Relaxed point defects in Y4Nd3Pt3 (P63mc)

Each is one defect in a periodic cell, named by the atoms that it adds and removes. Nearby atoms may have rearranged, and its site needn't be the most stable one. Unless it was free, the lattice is the bulk crystal's, which may come from another functional.

One interstitial H atom (HNd6Pt6Y8, net moment 3.8 μB), relaxed in r2SCAN with the lattice free:
21
Lattice="0.0487 -0.0136 -6.4224 -4.9991 -8.7081 0.0194 -10.0474 0.0284 0.0759" pbc="T T T"
Y -4.968 -2.925 -6.18
Y -10.011 -8.046 -6.005
Y -11.92 -4.705 -5.973
Y -8.126 -4.695 -6.048
Nd -4.963 -6.47 -4.86
Nd -1.939 -1.115 -4.868
Nd -8.086 -1.149 -4.813
Pt -7.85 -7.037 -4.513
Pt -12.104 -7.071 -4.376
Pt -10.026 -3.342 -4.368
Y -9.973 -5.809 -2.939
Y -6.875 -4.044 -2.8
Y -3.042 -3.994 -2.848
Y -5.023 -0.703 -2.819
H -8.173 -5.436 -1.681
Nd -13.083 -7.585 -1.593
Nd -6.987 -7.51 -1.625
Nd -10.069 -2.171 -1.599
Pt -4.869 -5.363 -1.224
Pt -7.159 -1.706 -1.202
Pt -2.891 -1.659 -1.243
